Relaxed structures from a DFT study of H2S adsorbed on TiN(111), with a full layer of O in the places of the next N, and H on one O in three

They can include metastable forms and reference structures, such as a clean host or a free molecule. Learned potentials proposed many of the starting structures, and made any amorphous part.

A slab (H6N36O24STi48), relaxed in r2SCAN+rVV10 with the first 48 atoms held:
115
Lattice="10.3475 0 0 -5.1737 8.9612 0 0 0 27" pbc="T T F"
O 1.725 0 5
O 6.898 0 5
O -0.862 1.494 5
O 4.311 1.494 5
O 1.725 2.987 5
O 6.898 2.987 5
O -0.862 4.481 5
O 4.311 4.481 5
O -3.449 5.974 5
O 1.725 5.974 5
O -0.862 7.468 5
O 4.311 7.468 5
Ti 3.449 0 5.95
Ti 8.623 0 5.95
Ti 0.862 1.494 5.95
Ti 6.036 1.494 5.95
Ti -1.725 2.987 5.95
Ti 3.449 2.987 5.95
Ti 0.862 4.481 5.95
Ti 6.036 4.481 5.95
Ti -1.725 5.974 5.95
Ti 3.449 5.974 5.95
Ti -4.311 7.468 5.95
Ti 0.862 7.468 5.95
N 0 0 7.17
N 5.174 0 7.17
N 2.587 1.494 7.17
N 7.761 1.494 7.17
N 0 2.987 7.17
N 5.174 2.987 7.17
N -2.587 4.481 7.17
N 2.587 4.481 7.17
N 0 5.974 7.17
N 5.174 5.974 7.17
N -2.587 7.468 7.17
N 2.587 7.468 7.17
Ti 1.725 0 8.389
Ti 6.898 0 8.389
Ti -0.862 1.494 8.389
Ti 4.311 1.494 8.389
Ti 1.725 2.987 8.389
Ti 6.898 2.987 8.389
Ti -0.862 4.481 8.389
Ti 4.311 4.481 8.389
Ti -3.449 5.974 8.389
Ti 1.725 5.974 8.389
Ti -0.862 7.468 8.389
Ti 4.311 7.468 8.389
N 0.861 1.498 9.616
N 6.035 1.498 9.615
N -1.72 2.988 9.616
N 3.453 2.988 9.615
N 0.86 4.477 9.614
N 6.034 4.477 9.614
N -1.726 5.978 9.615
N 3.447 5.978 9.616
N -4.307 7.468 9.615
N 0.867 7.468 9.616
N -1.726 8.958 9.613
N 3.448 8.957 9.614
Ti 0.001 0 10.839
Ti 5.174 0.001 10.837
Ti 2.587 1.494 10.837
Ti 7.76 1.492 10.839
Ti -2.586 4.48 10.838
Ti 2.587 4.479 10.839
Ti -0.001 5.975 10.839
Ti 5.173 5.974 10.838
Ti 0.001 2.988 10.856
Ti 5.175 2.989 10.857
Ti -2.586 7.47 10.857
Ti 2.587 7.469 10.856
N -0.858 1.502 12.069
N 4.317 1.504 12.067
N 1.712 2.988 12.07
N 6.885 2.987 12.069
N -0.857 4.471 12.071
N 4.318 4.469 12.07
N -3.444 5.983 12.07
N 1.73 5.982 12.069
N -0.873 7.464 12.066
N 4.301 7.468 12.072
N -3.447 8.95 12.066
N 1.731 8.95 12.07
Ti 3.482 0.058 13.235
Ti 0.903 1.424 13.249
Ti 8.542 2.986 13.25
Ti 3.489 5.904 13.25
Ti 0.782 7.468 13.249
Ti 8.665 0.07 13.258
Ti 6.076 1.424 13.251
Ti 3.369 2.986 13.251
Ti 0.902 4.553 13.258
Ti 6.076 4.55 13.257
Ti -1.688 5.908 13.262
Ti 5.961 7.466 13.262
O 2.586 1.489 14.279
O 7.759 1.49 14.271
O 2.585 4.477 14.271
O 7.759 4.474 14.269
O -0.001 5.974 14.273
O 5.169 5.969 14.269
O -5.173 8.96 14.273
O -0.003 8.959 14.28
O -0.003 2.984 14.384
O 5.172 2.983 14.387
O -2.589 7.463 14.369
O 2.586 7.464 14.384
H -0.019 2.987 15.347
H 5.178 2.993 15.35
H 2.598 7.451 15.347
H -2.529 7.564 15.343
H -0.726 8.776 16.328
H 2.79 0.766 16.352
S -1.806 8.795 17.14

A slab (H6N36O24STi48), relaxed in r2SCAN+rVV10 with the first 48 atoms held:
115
Lattice="10.3475 0 0 -5.1737 8.9612 0 0 0 27" pbc="T T F"
O 1.725 0 5
O 6.898 0 5
O -0.862 1.494 5
O 4.311 1.494 5
O 1.725 2.987 5
O 6.898 2.987 5
O -0.862 4.481 5
O 4.311 4.481 5
O -3.449 5.974 5
O 1.725 5.974 5
O -0.862 7.468 5
O 4.311 7.468 5
Ti 3.449 0 5.95
Ti 8.623 0 5.95
Ti 0.862 1.494 5.95
Ti 6.036 1.494 5.95
Ti -1.725 2.987 5.95
Ti 3.449 2.987 5.95
Ti 0.862 4.481 5.95
Ti 6.036 4.481 5.95
Ti -1.725 5.974 5.95
Ti 3.449 5.974 5.95
Ti -4.311 7.468 5.95
Ti 0.862 7.468 5.95
N 0 0 7.17
N 5.174 0 7.17
N 2.587 1.494 7.17
N 7.761 1.494 7.17
N 0 2.987 7.17
N 5.174 2.987 7.17
N -2.587 4.481 7.17
N 2.587 4.481 7.17
N 0 5.974 7.17
N 5.174 5.974 7.17
N -2.587 7.468 7.17
N 2.587 7.468 7.17
Ti 1.725 0 8.389
Ti 6.898 0 8.389
Ti -0.862 1.494 8.389
Ti 4.311 1.494 8.389
Ti 1.725 2.987 8.389
Ti 6.898 2.987 8.389
Ti -0.862 4.481 8.389
Ti 4.311 4.481 8.389
Ti -3.449 5.974 8.389
Ti 1.725 5.974 8.389
Ti -0.862 7.468 8.389
Ti 4.311 7.468 8.389
N 0.86 1.498 9.615
N 6.035 1.497 9.616
N -1.721 2.988 9.616
N 3.453 2.988 9.616
N 0.86 4.477 9.613
N 6.034 4.477 9.613
N -1.726 5.978 9.616
N 3.447 5.978 9.616
N -4.307 7.468 9.616
N 0.867 7.469 9.616
N -1.727 8.958 9.613
N 3.447 8.958 9.614
Ti 0 0 10.839
Ti 5.172 -0.001 10.839
Ti 2.584 1.493 10.837
Ti 7.759 1.492 10.838
Ti 2.584 4.48 10.837
Ti 7.76 4.48 10.839
Ti 0 5.973 10.839
Ti 5.172 5.973 10.839
Ti 0.002 2.989 10.857
Ti 5.175 2.989 10.857
Ti -2.585 7.471 10.857
Ti 2.589 7.469 10.856
N -0.857 1.502 12.068
N 4.319 1.498 12.065
N 1.71 2.987 12.068
N 6.885 2.987 12.071
N -0.855 4.47 12.069
N 4.32 4.473 12.066
N -3.445 5.981 12.07
N 1.729 5.983 12.069
N -0.875 7.467 12.07
N 4.299 7.468 12.07
N -3.443 8.95 12.07
N 1.73 8.952 12.072
Ti 3.382 2.987 13.229
Ti 8.544 2.987 13.25
Ti -1.683 5.905 13.25
Ti 3.49 5.905 13.249
Ti 3.49 0.07 13.256
Ti 8.666 0.071 13.257
Ti 0.904 1.425 13.25
Ti 6.076 1.43 13.262
Ti 6.076 4.545 13.269
Ti 0.904 4.551 13.257
Ti 0.781 7.47 13.251
Ti 5.955 7.466 13.25
O 2.587 1.491 14.28
O 7.762 1.489 14.269
O -2.586 4.479 14.269
O 2.587 4.477 14.28
O 0 5.971 14.271
O 5.17 5.97 14.273
O -0.004 8.96 14.273
O 5.173 8.958 14.271
O -0.001 2.984 14.387
O 5.173 2.984 14.369
O -2.588 7.463 14.384
O 2.586 7.466 14.384
H -0.021 2.979 15.35
H 5.051 2.981 15.342
H -2.593 7.443 15.347
H 2.581 7.476 15.347
H 3.111 2.02 16.341
H 3.106 3.932 16.338
S 3.631 2.978 17.139

A slab (H6N36O24STi48), relaxed in rev-vdW-DF2 with the first 48 atoms held:
115
Lattice="10.362 0 0 -5.181 8.9737 0 0 0 27.0378" pbc="T T F"
O 1.727 0 5.007
O 6.908 0 5.007
O -0.863 1.496 5.007
O 4.317 1.496 5.007
O 1.727 2.991 5.007
O 6.908 2.991 5.007
O -0.863 4.487 5.007
O 4.317 4.487 5.007
O -3.454 5.982 5.007
O 1.727 5.982 5.007
O -0.863 7.479 5.007
O 4.317 7.479 5.007
Ti 3.454 0 5.958
Ti 8.635 0 5.958
Ti 0.863 1.496 5.958
Ti 6.045 1.496 5.958
Ti -1.727 2.991 5.958
Ti 3.454 2.991 5.958
Ti 0.863 4.487 5.958
Ti 6.045 4.487 5.958
Ti -1.727 5.982 5.958
Ti 3.454 5.982 5.958
Ti -4.317 7.479 5.958
Ti 0.863 7.479 5.958
N 0 0 7.18
N 5.181 0 7.18
N 2.591 1.496 7.18
N 7.772 1.496 7.18
N 0 2.991 7.18
N 5.181 2.991 7.18
N -2.591 4.487 7.18
N 2.591 4.487 7.18
N 0 5.982 7.18
N 5.181 5.982 7.18
N -2.591 7.479 7.18
N 2.591 7.479 7.18
Ti 1.727 0 8.401
Ti 6.908 0 8.401
Ti -0.863 1.496 8.401
Ti 4.317 1.496 8.401
Ti 1.727 2.991 8.401
Ti 6.908 2.991 8.401
Ti -0.863 4.487 8.401
Ti 4.317 4.487 8.401
Ti -3.454 5.982 8.401
Ti 1.727 5.982 8.401
Ti -0.863 7.479 8.401
Ti 4.317 7.479 8.401
N 0.862 1.499 9.629
N 6.043 1.5 9.63
N -1.722 2.992 9.629
N 3.458 2.992 9.63
N 0.862 4.483 9.627
N 6.043 4.484 9.627
N -1.728 5.986 9.629
N 3.452 5.987 9.629
N -4.314 7.479 9.629
N 0.867 7.479 9.629
N -1.729 8.971 9.627
N 3.451 8.971 9.627
Ti 5.18 0 10.854
Ti 2.591 1.495 10.854
Ti 7.771 1.497 10.854
Ti 0.002 2.993 10.871
Ti 5.183 2.996 10.872
Ti -2.59 4.485 10.852
Ti 2.592 4.487 10.854
Ti -0.001 5.981 10.852
Ti 5.179 5.982 10.852
Ti -2.589 7.48 10.871
Ti 2.591 7.48 10.871
Ti 5.18 8.972 10.853
N -0.858 1.504 12.083
N 4.321 1.502 12.086
N 1.714 2.992 12.085
N 6.896 2.99 12.084
N -0.856 4.476 12.084
N 4.323 4.476 12.084
N -3.45 5.989 12.077
N 1.732 5.991 12.083
N -0.875 7.481 12.082
N 4.304 7.479 12.084
N -3.445 8.965 12.083
N 1.734 8.963 12.085
Ti 3.491 0.065 13.29
Ti 8.677 0.072 13.276
Ti 0.903 1.426 13.268
Ti 6.085 1.427 13.268
Ti 3.375 2.992 13.268
Ti 8.555 2.994 13.267
Ti 0.905 4.559 13.276
Ti 6.083 4.554 13.264
Ti -1.687 5.925 13.26
Ti 3.497 5.915 13.268
Ti 0.783 7.478 13.268
Ti 5.975 7.484 13.261
O 2.588 1.496 14.297
O 7.771 1.494 14.297
O 2.59 4.485 14.297
O 7.77 4.488 14.307
O -0.003 5.979 14.296
O 5.183 5.981 14.308
O 0.001 8.972 14.297
O 5.179 8.969 14.296
O 0 2.988 14.41
O 5.18 2.99 14.411
O -2.592 7.475 14.392
O 2.588 7.476 14.41
H 0.01 2.972 15.383
H 5.171 2.974 15.384
H -2.656 7.362 15.378
H 2.569 7.477 15.382
H -2.783 5.195 16.368
H 5.907 6.15 16.365
S -3.348 6.15 17.159

A slab (H6N36O24STi48), relaxed in vdW-DF2 with the first 48 atoms held:
115
Lattice="10.6041 0 0 -5.3021 9.1834 0 0 0 27.6696" pbc="T T F"
O 1.768 0 5.124
O 7.069 0 5.124
O -0.883 1.531 5.124
O 4.418 1.531 5.124
O 1.768 3.061 5.124
O 7.069 3.061 5.124
O -0.883 4.592 5.124
O 4.418 4.592 5.124
O -3.535 6.122 5.124
O 1.768 6.122 5.124
O -0.883 7.653 5.124
O 4.418 7.653 5.124
Ti 3.534 0 6.098
Ti 8.837 0 6.098
Ti 0.883 1.531 6.098
Ti 6.186 1.531 6.098
Ti -1.768 3.061 6.098
Ti 3.534 3.061 6.098
Ti 0.883 4.592 6.098
Ti 6.186 4.592 6.098
Ti -1.768 6.122 6.098
Ti 3.534 6.122 6.098
Ti -4.418 7.653 6.098
Ti 0.883 7.653 6.098
N 0 0 7.348
N 5.302 0 7.348
N 2.651 1.531 7.348
N 7.953 1.531 7.348
N 0 3.061 7.348
N 5.302 3.061 7.348
N -2.651 4.592 7.348
N 2.651 4.592 7.348
N 0 6.122 7.348
N 5.302 6.122 7.348
N -2.651 7.653 7.348
N 2.651 7.653 7.348
Ti 1.768 0 8.597
Ti 7.069 0 8.597
Ti -0.883 1.531 8.597
Ti 4.418 1.531 8.597
Ti 1.768 3.061 8.597
Ti 7.069 3.061 8.597
Ti -0.883 4.592 8.597
Ti 4.418 4.592 8.597
Ti -3.535 6.122 8.597
Ti 1.768 6.122 8.597
Ti -0.883 7.653 8.597
Ti 4.418 7.653 8.597
N 0.882 1.535 9.853
N 6.184 1.535 9.853
N -1.762 3.062 9.852
N 3.54 3.062 9.853
N 0.882 4.587 9.851
N 6.183 4.588 9.85
N -1.769 6.127 9.852
N 3.533 6.128 9.852
N -4.414 7.654 9.852
N 0.888 7.654 9.853
N -1.77 9.179 9.851
N 3.532 9.18 9.851
Ti 5.301 0 11.098
Ti 2.651 1.53 11.098
Ti 7.952 1.531 11.099
Ti 0.002 3.064 11.131
Ti 5.305 3.066 11.131
Ti -2.651 4.59 11.097
Ti 2.652 4.591 11.099
Ti -0.002 6.12 11.097
Ti 5.3 6.122 11.097
Ti -2.649 7.656 11.131
Ti 2.652 7.656 11.131
Ti 5.301 9.181 11.097
N -0.879 1.538 12.365
N 4.422 1.536 12.367
N 1.756 3.062 12.366
N 7.059 3.061 12.366
N -0.878 4.582 12.366
N 4.423 4.583 12.366
N -3.531 6.128 12.36
N 1.771 6.13 12.365
N -0.894 7.655 12.365
N 4.407 7.653 12.366
N -3.528 9.176 12.365
N 1.773 9.175 12.366
Ti 3.58 0.078 13.6
Ti 8.885 0.084 13.589
Ti 0.93 1.45 13.58
Ti 6.233 1.452 13.58
Ti 3.442 3.062 13.58
Ti 8.744 3.066 13.58
Ti 0.932 4.676 13.589
Ti 6.232 4.671 13.578
Ti 3.586 6.044 13.58
Ti -1.721 6.052 13.574
Ti 0.791 7.653 13.58
Ti 6.102 7.658 13.574
O 2.649 1.53 14.606
O 7.953 1.53 14.607
O 2.65 4.591 14.607
O 7.951 4.593 14.615
O -0.002 6.119 14.606
O 5.304 6.121 14.615
O 0.001 9.182 14.606
O 5.3 9.18 14.606
O 0 3.059 14.723
O 5.301 3.06 14.724
O -2.651 7.653 14.709
O 2.649 7.652 14.723
H 0.007 3.046 15.693
H 5.293 3.045 15.694
H -2.692 7.581 15.688
H 2.634 7.651 15.693
H -2.877 5.325 16.859
H 6.052 6.292 16.859
S -3.438 6.287 17.628
